Relaxed structures: Fm-3m Fe3Al(100) on C2/m BiS2(10-1)

3 cells of Fe3Al(100) on 1 of BiS2(10-1), with [011] along [010]; the film is strained by +4.2% and −1.1% in the plane and −1.7% along its normal. The learned potential PET-MAD placed the film on the substrate, for up to three pairs of terminations. DFT then relaxed up to 6 Å on each side of the interface, with the rest of the substrate held and the rest of the film rigid, and the same atoms of each slab alone.

The interface (12 Al, 16 Bi, 36 Fe and 32 S atoms), relaxed in r2SCAN+rVV10:
96
Lattice="4.0233 0 0 0 12.7182 0 0 0 46.08" pbc="T T F"
S 4.004 5.043 6.835
Bi 0.012 1.277 7.014
S 4.008 11.675 7.587
Bi 1.976 6.071 8.217
S 4.017 8.27 8.2
S 2.025 1.565 8.817
S 2.011 3.389 9.728
S 0.005 9.079 10.106
Bi 2.012 11.151 10.175
S 0.001 5.838 10.768
S 0 0.152 11.242
Bi 4.022 3.402 11.768
Bi 2.012 7.021 12.338
S 2.012 10.306 12.729
S 2.012 4.579 13.278
Bi 0 11.963 13.698
S 2.012 1.344 13.83
S 0 7.094 14.355
S 0 8.923 15.285
S 2.012 1.956 15.81
Bi 0 4.054 15.942
S 2.012 11.439 16.362
S 2.012 5.711 16.91
Bi 2.012 8.997 17.302
Bi 0 12.555 18.002
S 0 3.122 18.393
S 0 10.113 18.942
Bi 2.012 4.78 19.362
S 0 6.878 19.494
S 2.012 12.629 20.019
S 2.012 1.739 20.949
S 0 7.49 21.474
Bi 2.012 9.588 21.606
S 0 4.255 22.026
S 0 11.246 22.575
Bi 0 1.813 22.966
Bi 2.017 5.484 23.662
S 2.009 8.716 24.144
S 2.014 2.958 24.55
Bi 0.012 10.528 25.028
S 2.012 12.438 25.08
S 4.017 5.521 25.534
Bi 1.905 1.521 26.984
Bi 3.938 7.675 27.001
S 1.929 9.791 28.146
S 1.925 5.759 28.289
S 3.944 12.197 28.328
S 3.935 3.452 28.469
Fe 1.916 7.8 29.135
Fe 3.935 5.713 29.317
Fe 3.938 10.003 29.295
Fe 3.898 1.426 29.382
Fe 1.925 12.092 29.371
Fe 1.92 3.569 29.502
Fe 3.929 7.841 30.765
Al 1.922 9.887 30.841
Al 1.9 1.44 30.904
Fe 3.928 3.534 30.92
Al 1.92 5.773 30.868
Fe 3.933 12.043 30.853
Fe 3.93 5.705 32.245
Fe 1.915 7.831 32.249
Fe 3.931 9.926 32.237
Fe 1.916 12.024 32.25
Fe 3.918 1.444 32.309
Fe 1.915 3.607 32.261
Fe 1.912 1.445 33.683
Al 3.927 3.584 33.678
Fe 1.916 5.719 33.672
Al 3.926 7.813 33.672
Fe 1.917 9.927 33.67
Al 3.927 12.04 33.668
Fe 3.926 1.456 35.084
Fe 1.914 3.576 35.084
Fe 3.926 5.696 35.084
Fe 1.914 7.815 35.084
Fe 3.926 9.935 35.084
Fe 1.914 12.055 35.084
Al 1.914 1.456 36.498
Fe 3.926 3.576 36.498
Al 1.914 5.696 36.498
Fe 3.926 7.815 36.498
Al 1.914 9.935 36.498
Fe 3.926 12.055 36.498
Fe 3.926 1.456 37.913
Fe 1.914 3.576 37.913
Fe 3.926 5.696 37.913
Fe 1.914 7.815 37.913
Fe 3.926 9.935 37.913
Fe 1.914 12.055 37.913
Fe 1.914 1.456 39.327
Al 3.926 3.576 39.327
Fe 1.914 5.696 39.327
Al 3.926 7.815 39.327
Fe 1.914 9.935 39.327
Al 3.926 12.055 39.327

The strained slab of Fm-3m Fe3Al(100) alone (12 Al and 36 Fe atoms), relaxed in r2SCAN+rVV10:
48
Lattice="4.0233 0 0 0 12.7182 0 0 0 23.04" pbc="T T F"
Fe 3.928 1.449 6.534
Fe 3.929 5.688 6.535
Fe 3.929 9.927 6.534
Fe 1.905 3.584 6.553
Fe 1.905 7.823 6.553
Fe 1.904 12.063 6.553
Al 1.915 1.462 8.021
Fe 3.924 3.578 8.002
Al 1.915 5.701 8.021
Fe 3.924 7.817 8.002
Al 1.915 9.941 8.021
Fe 3.924 12.057 8.002
Fe 3.925 1.459 9.402
Fe 1.912 3.579 9.41
Fe 3.925 5.698 9.402
Fe 1.912 7.819 9.41
Fe 3.925 9.938 9.402
Fe 1.912 12.058 9.41
Fe 1.913 1.459 10.815
Al 3.924 3.578 10.817
Fe 1.913 5.698 10.815
Al 3.924 7.818 10.817
Fe 1.913 9.937 10.815
Al 3.924 12.057 10.817
Fe 3.924 1.459 12.227
Fe 1.913 3.578 12.227
Fe 3.924 5.698 12.227
Fe 1.913 7.818 12.227
Fe 3.924 9.937 12.227
Fe 1.913 12.057 12.227
Al 1.913 1.459 13.642
Fe 3.924 3.578 13.642
Al 1.913 5.698 13.642
Fe 3.924 7.818 13.642
Al 1.913 9.937 13.642
Fe 3.924 12.057 13.642
Fe 3.924 1.459 15.056
Fe 1.913 3.578 15.056
Fe 3.924 5.698 15.056
Fe 1.913 7.818 15.056
Fe 3.924 9.937 15.056
Fe 1.913 12.057 15.056
Fe 1.913 1.459 16.471
Al 3.924 3.578 16.471
Fe 1.913 5.698 16.471
Al 3.924 7.818 16.471
Fe 1.913 9.937 16.471
Al 3.924 12.057 16.471
